Relaxed structures: P-4m2 AlInP2(100) [zincblende (110)] on P63/mmc InSe(0001)

6 cells of AlInP2(100) on 10 of InSe(0001), with [011] along [1-100]; the film is strained by +2.6% and +0.2% in the plane and −0.7% along its normal. The learned potential PET-MAD placed the film on the substrate, for up to three pairs of terminations. DFT then relaxed up to 6 Å on each side of the interface, with the rest of the substrate held and the rest of the film rigid, and the same atoms of each slab alone.

The strained slab of P-4m2 AlInP2(100) [zincblende (110)] alone (30 Al, 30 In and 60 P atoms), relaxed in r2SCAN+rVV10:
120
Lattice="0 6.9726 0 -20.1282 0 0 0 0 32" pbc="T T F"
P -16.12 0.89 6.891
P -6.056 0.89 6.891
P -19.475 3.214 6.891
P -9.411 3.214 6.89
P -12.765 5.538 6.89
P -2.701 5.538 6.891
In -13.693 0.805 7.445
In -3.63 0.805 7.445
In -17.048 3.129 7.445
In -6.984 3.129 7.445
In -10.339 5.454 7.445
In -0.275 5.453 7.445
P -19.218 0.069 8.986
P -9.154 0.07 8.986
Al -10.087 2.283 8.95
Al -0.023 2.283 8.951
P -12.509 2.394 8.986
P -2.445 2.394 8.986
Al -13.442 4.607 8.95
Al -3.378 4.607 8.951
P -15.864 4.717 8.986
P -5.8 4.718 8.986
Al -16.797 6.931 8.951
Al -6.733 6.931 8.951
P -16.028 1.011 10.983
P -5.964 1.011 10.983
In -13.46 1.119 11.008
In -3.396 1.119 11.008
P -19.383 3.335 10.983
P -9.319 3.335 10.983
In -16.815 3.443 11.008
In -6.751 3.443 11.008
P -12.673 5.659 10.983
P -2.609 5.659 10.983
In -10.105 5.767 11.008
In -0.041 5.768 11.008
P -19.214 0.072 12.979
P -9.15 0.072 12.979
Al -10.088 2.285 12.979
Al -0.024 2.285 12.979
P -12.505 2.397 12.979
P -2.441 2.397 12.979
Al -13.443 4.609 12.979
Al -3.378 4.609 12.979
P -15.859 4.721 12.979
P -5.795 4.721 12.979
Al -16.797 6.934 12.979
Al -6.733 6.934 12.979
P -16.019 1.036 14.965
P -5.955 1.036 14.965
In -13.457 1.13 14.965
In -3.393 1.13 14.965
P -19.374 3.36 14.965
P -9.31 3.36 14.965
In -16.812 3.455 14.965
In -6.748 3.455 14.965
P -12.664 5.685 14.965
P -2.6 5.685 14.965
In -10.102 5.779 14.965
In -0.038 5.779 14.965
P -19.214 0.072 16.952
P -9.15 0.072 16.952
Al -10.088 2.285 16.952
Al -0.024 2.285 16.952
P -12.505 2.397 16.952
P -2.441 2.397 16.952
Al -13.443 4.609 16.952
Al -3.378 4.609 16.952
P -15.859 4.721 16.952
P -5.795 4.721 16.952
Al -16.797 6.934 16.952
Al -6.733 6.934 16.952
P -16.019 1.036 18.938
P -5.955 1.036 18.938
In -13.457 1.13 18.939
In -3.393 1.13 18.939
P -19.374 3.36 18.938
P -9.31 3.36 18.938
In -16.812 3.455 18.939
In -6.748 3.455 18.939
P -12.664 5.685 18.938
P -2.6 5.685 18.938
In -10.102 5.779 18.939
In -0.038 5.779 18.939
Al -10.099 2.274 20.898
Al -0.035 2.274 20.898
Al -13.454 4.598 20.898
Al -3.39 4.598 20.898
Al -16.809 6.922 20.898
Al -6.745 6.922 20.898
P -19.232 0.057 20.951
P -9.168 0.057 20.951
P -12.523 2.381 20.951
P -2.458 2.381 20.951
P -15.877 4.705 20.951
P -5.813 4.705 20.951
P -16.003 1.051 22.866
P -5.939 1.051 22.866
P -19.358 3.375 22.866
P -9.294 3.375 22.866
P -12.648 5.699 22.866
P -2.584 5.699 22.866
In -13.444 1.137 23.016
In -3.38 1.137 23.016
In -16.799 3.461 23.016
In -6.735 3.461 23.016
In -10.089 5.786 23.016
In -0.025 5.786 23.016
Al -10.304 1.984 24.462
Al -0.24 1.984 24.462
Al -13.658 4.308 24.462
Al -3.594 4.308 24.462
Al -17.013 6.632 24.462
Al -6.949 6.632 24.462
P -12.562 2.317 25.112
P -2.498 2.317 25.112
P -15.917 4.641 25.112
P -5.853 4.641 25.112
P -19.271 6.965 25.112
P -9.207 6.965 25.112

The interface (30 Al, 90 In, 60 P and 60 Se atoms), relaxed in r2SCAN+rVV10:
240
Lattice="0 6.9726 0 -20.1282 0 0 0 0 57.6" pbc="T T F"
Se -20.122 2.33 6.966
Se -16.096 2.33 6.966
Se -12.07 2.33 6.966
Se -8.045 2.33 6.966
Se -4.019 2.33 6.966
Se -18.109 5.816 6.966
Se -14.083 5.816 6.966
Se -10.058 5.816 6.966
Se -6.032 5.816 6.966
Se -2.006 5.816 6.966
In -18.11 1.17 8.235
In -14.084 1.17 8.235
In -10.058 1.17 8.235
In -6.033 1.17 8.235
In -2.007 1.17 8.235
In -20.122 4.656 8.235
In -16.097 4.656 8.235
In -12.071 4.656 8.235
In -8.045 4.656 8.235
In -4.02 4.656 8.235
In -18.115 1.162 11.033
In -14.09 1.162 11.033
In -10.064 1.162 11.033
In -6.038 1.162 11.033
In -2.013 1.162 11.033
In -16.102 4.648 11.033
In -12.077 4.648 11.033
In -8.051 4.648 11.033
In -4.026 4.648 11.033
In 0 4.648 11.033
Se -16.102 2.324 12.3
Se -12.077 2.324 12.3
Se -8.051 2.324 12.3
Se -4.026 2.324 12.3
Se 0 2.324 12.3
Se -18.115 5.81 12.3
Se -14.09 5.81 12.3
Se -10.064 5.81 12.3
Se -6.038 5.81 12.3
Se -2.013 5.81 12.3
Se -18.115 1.162 15.429
Se -14.09 1.162 15.429
Se -10.064 1.162 15.429
Se -6.038 1.162 15.429
Se -2.013 1.162 15.429
Se -16.102 4.648 15.429
Se -12.077 4.648 15.429
Se -8.051 4.648 15.429
Se -4.026 4.648 15.429
Se 0 4.648 15.429
In -16.102 2.324 16.697
In -12.077 2.324 16.697
In -8.051 2.324 16.697
In -4.026 2.324 16.697
In 0 2.324 16.697
In -18.115 5.81 16.697
In -14.09 5.81 16.697
In -10.064 5.81 16.697
In -6.038 5.81 16.697
In -2.013 5.81 16.697
In -16.102 2.324 19.488
In -12.077 2.324 19.488
In -8.051 2.324 19.488
In -4.026 2.324 19.488
In 0 2.324 19.488
In -18.115 5.81 19.488
In -14.09 5.81 19.488
In -10.064 5.81 19.488
In -6.038 5.81 19.488
In -2.013 5.81 19.488
Se -18.115 1.162 20.756
Se -14.09 1.162 20.756
Se -10.064 1.162 20.756
Se -6.038 1.162 20.756
Se -2.013 1.162 20.756
Se -16.102 4.648 20.756
Se -12.077 4.648 20.756
Se -8.051 4.648 20.756
Se -4.026 4.648 20.756
Se 0 4.648 20.756
Se -16.102 2.324 23.885
Se -12.077 2.324 23.885
Se -8.051 2.324 23.885
Se -4.026 2.324 23.885
Se 0 2.324 23.885
Se -18.115 5.81 23.885
Se -14.09 5.81 23.885
Se -10.064 5.81 23.885
Se -6.038 5.81 23.885
Se -2.013 5.81 23.885
In -14.09 1.168 25.127
In -2.018 1.161 25.148
In -16.108 4.649 25.137
In 0.001 4.65 25.144
In -18.11 1.158 25.152
In -10.065 1.161 25.167
In -6.037 1.162 25.168
In -12.072 4.647 25.156
In -4.025 4.645 25.175
In -8.054 4.653 25.153
In -18.089 1.12 27.938
In -2.013 1.135 27.942
In -14.097 1.211 27.89
In -20.101 4.618 27.926
In -16.132 4.649 27.914
In -6.043 1.149 27.98
In -10.102 1.183 27.982
In -4.032 4.62 27.997
In -12.083 4.663 27.951
In -8.072 4.676 27.956
Se -14.124 5.86 29.123
Se -20.102 2.28 29.166
Se -16.099 2.34 29.2
Se -12.128 2.345 29.235
Se -8.066 2.351 29.216
Se -18.119 5.782 29.24
Se -1.974 5.781 29.211
Se -4.014 2.282 29.27
Se -10.092 5.828 29.264
Se -6.049 5.792 29.251
P -17.088 0.838 32.404
P -7.011 0.837 32.4
P -10.358 3.163 32.395
P -3.68 5.482 32.399
P -0.311 3.201 32.457
P -13.722 5.458 32.462
Al -4.751 0.518 33.039
Al -8.101 2.837 33.034
Al -14.826 0.494 33.063
Al -18.173 2.837 33.07
Al -11.447 5.155 33.051
Al -1.422 5.185 33.066
In -11.25 1.981 34.495
In -1.202 2.004 34.533
In -4.555 4.316 34.511
In -17.97 6.631 34.507
In -7.887 6.636 34.506
In -14.603 4.295 34.555
P -13.813 1.882 34.657
P -3.761 1.9 34.657
P -17.165 4.22 34.671
P -7.112 4.217 34.653
P -10.45 6.544 34.651
P -0.404 6.564 34.664
Al -14.621 0.792 36.628
Al -4.562 0.795 36.625
P -17.043 0.899 36.573
P -6.981 0.905 36.577
Al -17.976 3.114 36.631
Al -7.917 3.119 36.624
P -10.34 3.225 36.569
P -0.269 3.235 36.59
Al -11.261 5.444 36.621
Al -1.207 5.449 36.626
P -13.682 5.555 36.597
P -3.627 5.552 36.577
P -13.835 1.881 38.586
P -3.771 1.881 38.586
In -11.273 1.975 38.587
In -1.208 1.975 38.587
P -17.189 4.205 38.586
P -7.125 4.205 38.586
In -14.627 4.3 38.587
In -4.563 4.3 38.587
P -10.48 6.53 38.586
P -0.416 6.53 38.586
In -17.982 6.624 38.587
In -7.918 6.624 38.587
Al -14.613 0.806 40.573
Al -4.549 0.806 40.573
P -17.029 0.917 40.573
P -6.965 0.917 40.573
Al -17.968 3.13 40.573
Al -7.904 3.13 40.573
P -10.32 3.242 40.573
P -0.256 3.242 40.573
Al -11.258 5.454 40.573
Al -1.194 5.454 40.573
P -13.675 5.566 40.573
P -3.611 5.566 40.573
P -13.835 1.881 42.559
P -3.771 1.881 42.559
In -11.273 1.975 42.56
In -1.208 1.975 42.56
P -17.189 4.205 42.559
P -7.125 4.205 42.559
In -14.627 4.3 42.56
In -4.563 4.3 42.56
P -10.48 6.53 42.559
P -0.416 6.53 42.559
In -17.982 6.624 42.56
In -7.918 6.624 42.56
Al -14.613 0.806 44.546
Al -4.549 0.806 44.546
P -17.029 0.917 44.546
P -6.965 0.917 44.546
Al -17.968 3.13 44.546
Al -7.904 3.13 44.546
P -10.32 3.242 44.546
P -0.256 3.242 44.546
Al -11.258 5.454 44.546
Al -1.194 5.454 44.546
P -13.675 5.566 44.546
P -3.611 5.566 44.546
P -13.851 1.852 46.544
P -3.787 1.852 46.544
In -11.28 1.96 46.502
In -1.216 1.96 46.502
P -17.206 4.176 46.544
P -7.141 4.176 46.544
In -14.635 4.285 46.502
In -4.571 4.285 46.502
P -10.496 6.5 46.544
P -0.432 6.5 46.544
In -17.99 6.609 46.502
In -7.926 6.609 46.502
P -17.039 0.898 48.537
P -6.975 0.898 48.537
P -10.33 3.222 48.537
P -0.266 3.222 48.537
P -13.684 5.546 48.537
P -3.62 5.546 48.537
Al -14.621 0.779 48.572
Al -4.557 0.779 48.572
Al -17.976 3.104 48.572
Al -7.912 3.104 48.572
Al -11.266 5.428 48.572
Al -1.202 5.428 48.572
In -11.525 1.636 50.068
In -1.461 1.636 50.068
In -14.88 3.961 50.068
In -4.816 3.961 50.068
In -18.234 6.285 50.068
In -8.17 6.285 50.068
P -13.946 1.726 50.635
P -3.882 1.726 50.635
P -17.301 4.051 50.635
P -7.237 4.051 50.635
P -10.591 6.375 50.635
P -0.527 6.375 50.635

The strained slab of P-4m2 AlInP2(100) [zincblende (110)] alone (30 Al, 30 In and 60 P atoms), relaxed in r2SCAN+rVV10:
120
Lattice="0 6.9726 0 -20.1282 0 0 0 0 32" pbc="T T F"
P -17.084 0.84 6.89
P -7.022 0.84 6.891
P -10.376 3.164 6.891
P -0.312 3.165 6.889
P -13.731 5.486 6.891
P -3.667 5.489 6.891
Al -14.827 0.505 7.541
Al -4.765 0.506 7.541
Al -18.183 2.83 7.539
Al -8.119 2.83 7.539
Al -11.473 5.155 7.54
Al -1.408 5.155 7.538
In -11.259 1.982 8.986
In -1.195 1.982 8.986
In -14.615 4.307 8.987
In -4.551 4.306 8.986
In -17.969 6.631 8.985
In -7.905 6.63 8.987
P -13.818 1.896 9.136
P -3.753 1.896 9.136
P -17.173 4.22 9.135
P -7.109 4.219 9.137
P -10.464 6.544 9.137
P -0.4 6.543 9.136
Al -14.625 0.795 11.102
Al -4.561 0.794 11.102
P -17.048 0.903 11.051
P -6.984 0.902 11.052
Al -17.979 3.118 11.102
Al -7.916 3.118 11.103
P -10.338 3.227 11.052
P -0.273 3.225 11.052
Al -11.271 5.442 11.103
Al -1.207 5.441 11.102
P -13.694 5.551 11.052
P -3.629 5.551 11.052
P -13.835 1.881 13.062
P -3.771 1.881 13.062
In -11.273 1.975 13.063
In -1.208 1.975 13.063
P -17.189 4.205 13.062
P -7.125 4.205 13.062
In -14.627 4.3 13.063
In -4.563 4.3 13.063
P -10.48 6.53 13.062
P -0.416 6.53 13.062
In -17.982 6.624 13.063
In -7.918 6.624 13.063
Al -14.613 0.806 15.049
Al -4.549 0.806 15.049
P -17.029 0.917 15.049
P -6.965 0.917 15.049
Al -17.968 3.13 15.049
Al -7.904 3.13 15.049
P -10.32 3.242 15.049
P -0.256 3.242 15.049
Al -11.258 5.454 15.049
Al -1.194 5.454 15.049
P -13.675 5.566 15.049
P -3.611 5.566 15.049
P -13.835 1.881 17.035
P -3.771 1.881 17.035
In -11.273 1.975 17.036
In -1.208 1.975 17.036
P -17.189 4.205 17.035
P -7.125 4.205 17.035
In -14.627 4.3 17.036
In -4.563 4.3 17.036
P -10.48 6.53 17.035
P -0.416 6.53 17.035
In -17.982 6.624 17.036
In -7.918 6.624 17.036
Al -14.613 0.806 19.022
Al -4.549 0.806 19.022
P -17.029 0.917 19.023
P -6.965 0.917 19.023
Al -17.968 3.13 19.022
Al -7.904 3.13 19.022
P -10.32 3.242 19.023
P -0.256 3.242 19.023
Al -11.258 5.454 19.022
Al -1.194 5.454 19.022
P -13.675 5.566 19.023
P -3.611 5.566 19.023
P -13.851 1.852 21.02
P -3.787 1.852 21.02
In -11.28 1.96 20.979
In -1.216 1.96 20.979
P -17.206 4.176 21.02
P -7.141 4.176 21.02
In -14.635 4.285 20.979
In -4.571 4.285 20.979
P -10.496 6.5 21.02
P -0.432 6.5 21.02
In -17.99 6.609 20.979
In -7.926 6.609 20.979
Al -14.621 0.779 23.048
Al -4.557 0.779 23.048
P -17.039 0.898 23.013
P -6.975 0.898 23.013
Al -17.976 3.104 23.048
Al -7.912 3.104 23.048
P -10.33 3.222 23.013
P -0.266 3.222 23.013
Al -11.266 5.428 23.048
Al -1.202 5.428 23.048
P -13.684 5.546 23.013
P -3.62 5.546 23.013
In -11.525 1.636 24.544
In -1.461 1.636 24.544
In -14.88 3.961 24.544
In -4.816 3.961 24.544
In -18.234 6.285 24.544
In -8.17 6.285 24.544
P -13.946 1.726 25.11
P -3.882 1.726 25.11
P -17.301 4.051 25.11
P -7.237 4.051 25.11
P -10.591 6.375 25.11
P -0.527 6.375 25.11
